Relaxed structures: Fm-3m Ni(100) on Fm-3m HfN(100)

8 cells of Ni(100) on 5 of HfN(100), with [010] along [01-3]; the film is strained by +2.9% and +2.9% in the plane and −3.2% along its normal. The learned potential PET-MAD placed the film on the substrate, for up to three pairs of terminations. DFT then relaxed up to 6 Å on each side of the interface, with the rest of the substrate held and the rest of the film rigid, and the same atoms of each slab alone.

The interface (Hf30N30Ni56), relaxed in r2SCAN+rVV10:
116
Lattice="3.192 6.3839 0 -6.3839 3.192 0 0 0 38.4" pbc="T T F"
N -6.377 3.192 7.229
N -3.185 3.192 7.229
N 0.007 3.192 7.229
N -3.185 6.384 7.229
N 0.007 6.384 7.229
Hf -1.591 1.596 7.43
Hf -4.783 4.788 7.43
Hf -1.591 4.788 7.43
Hf 1.601 4.788 7.43
Hf -1.591 7.98 7.43
N -1.592 1.595 9.568
Hf -6.382 3.191 9.589
Hf -3.19 3.191 9.589
Hf 0.002 3.191 9.589
N -4.784 4.787 9.568
N -1.592 4.787 9.568
N 1.6 4.787 9.568
Hf -3.19 6.383 9.589
Hf 0.002 6.383 9.589
N -1.592 7.979 9.568
N 0 0 11.841
Hf -1.596 1.596 11.841
N -3.192 3.192 11.841
N 0 3.192 11.841
Hf -4.788 4.788 11.841
Hf -1.596 4.788 11.841
Hf 1.596 4.788 11.841
N -3.192 6.384 11.841
N 0 6.384 11.841
Hf -1.596 7.98 11.841
Hf -0.004 0.005 14.13
N -1.602 1.6 14.094
Hf -3.198 3.197 14.131
Hf -0.003 3.195 14.13
N -4.793 4.792 14.066
N -1.599 4.791 14.095
N 1.592 4.793 14.095
Hf -3.199 6.386 14.131
Hf -0.005 6.388 14.14
N -1.601 7.982 14.095
Hf -1.604 1.613 16.388
Hf -4.798 4.796 16.356
Hf -1.605 4.788 16.39
Hf 1.594 4.796 16.389
Hf -1.616 7.988 16.389
N -0.014 0.008 16.456
N -3.202 3.197 16.458
N -0.01 3.203 16.458
N -3.2 6.392 16.46
N -0.01 6.393 16.461
N -4.805 4.796 18.465
N -1.628 1.637 18.593
N -1.589 4.772 18.592
N 1.606 4.822 18.595
N -1.642 7.975 18.59
Hf -0.019 6.402 18.746
Hf -0.021 0.059 18.82
Hf -3.254 3.201 18.812
Hf 0.041 3.209 18.828
Hf -3.205 6.339 18.82
Ni -1.131 4.852 20.641
Ni -1.618 7.506 20.637
Ni -2.191 1.597 20.661
Ni 1.508 5.367 20.66
Ni -3.34 4.019 21.139
Ni -4.051 6.359 21.14
Ni -0.004 2.459 21.161
Ni -5.683 3.313 21.16
Ni -0.074 6.432 22.391
Ni -0.951 0.804 22.624
Ni -4.024 2.365 22.612
Ni -1.675 3.246 22.613
Ni 0.682 4.119 22.615
Ni -2.39 5.674 22.604
Ni -3.265 8.023 22.612
Ni -4.859 4.84 22.749
Ni -2.477 1.625 24.278
Ni -0.105 2.449 24.279
Ni -5.664 3.215 24.279
Ni -3.244 4.038 24.282
Ni -0.873 4.863 24.275
Ni 1.497 5.638 24.279
Ni -4.062 6.461 24.282
Ni -1.65 7.226 24.274
Ni -0.875 0.848 25.951
Ni -4.067 2.444 25.951
Ni -1.673 3.242 25.951
Ni 0.721 4.04 25.951
Ni -4.865 4.838 25.951
Ni -2.471 5.636 25.951
Ni -0.077 6.434 25.951
Ni -3.269 8.03 25.951
Ni -2.471 1.646 27.631
Ni -0.077 2.444 27.631
Ni -5.663 3.242 27.631
Ni -3.269 4.04 27.631
Ni -0.875 4.838 27.631
Ni 1.519 5.636 27.631
Ni -4.067 6.434 27.631
Ni -1.673 7.232 27.631
Ni -0.875 0.848 29.311
Ni -4.067 2.444 29.311
Ni -1.673 3.242 29.311
Ni 0.721 4.04 29.311
Ni -4.865 4.838 29.311
Ni -2.471 5.636 29.311
Ni -0.077 6.434 29.311
Ni -3.269 8.03 29.311
Ni -2.471 1.646 30.99
Ni -0.077 2.444 30.99
Ni -5.663 3.242 30.99
Ni -3.269 4.04 30.99
Ni -0.875 4.838 30.99
Ni 1.519 5.636 30.99
Ni -4.067 6.434 30.99
Ni -1.673 7.232 30.99

The strained slab of Fm-3m Ni(100) alone (Ni56), relaxed in r2SCAN+rVV10:
56
Lattice="3.192 6.3839 0 -6.3839 3.192 0 0 0 24" pbc="T T F"
Ni -2.473 1.657 7.023
Ni -0.079 2.455 7.023
Ni -5.665 3.253 7.023
Ni -3.271 4.051 7.023
Ni -0.877 4.849 7.023
Ni 1.517 5.647 7.023
Ni -4.069 6.445 7.023
Ni -1.675 7.243 7.023
Ni -0.877 0.859 8.621
Ni -4.069 2.455 8.621
Ni -1.675 3.253 8.621
Ni 0.719 4.051 8.621
Ni -4.867 4.849 8.621
Ni -2.473 5.647 8.621
Ni -0.079 6.445 8.621
Ni -3.271 8.041 8.621
Ni -2.473 1.657 10.324
Ni -0.079 2.455 10.324
Ni -5.665 3.253 10.324
Ni -3.271 4.051 10.324
Ni -0.877 4.849 10.324
Ni 1.517 5.647 10.324
Ni -4.069 6.445 10.324
Ni -1.675 7.243 10.324
Ni -0.877 0.859 12
Ni -4.069 2.455 12
Ni -1.675 3.253 12
Ni 0.719 4.051 12
Ni -4.867 4.849 12
Ni -2.473 5.647 12
Ni -0.079 6.445 12
Ni -3.271 8.041 12
Ni -2.473 1.657 13.68
Ni -0.079 2.455 13.68
Ni -5.665 3.253 13.68
Ni -3.271 4.051 13.68
Ni -0.877 4.849 13.68
Ni 1.517 5.647 13.68
Ni -4.069 6.445 13.68
Ni -1.675 7.243 13.68
Ni -0.877 0.859 15.359
Ni -4.069 2.455 15.359
Ni -1.675 3.253 15.359
Ni 0.719 4.051 15.359
Ni -4.867 4.849 15.359
Ni -2.473 5.647 15.359
Ni -0.079 6.445 15.359
Ni -3.271 8.041 15.359
Ni -2.473 1.657 17.039
Ni -0.079 2.455 17.039
Ni -5.665 3.253 17.039
Ni -3.271 4.051 17.039
Ni -0.877 4.849 17.039
Ni 1.517 5.647 17.039
Ni -4.069 6.445 17.039
Ni -1.675 7.243 17.039
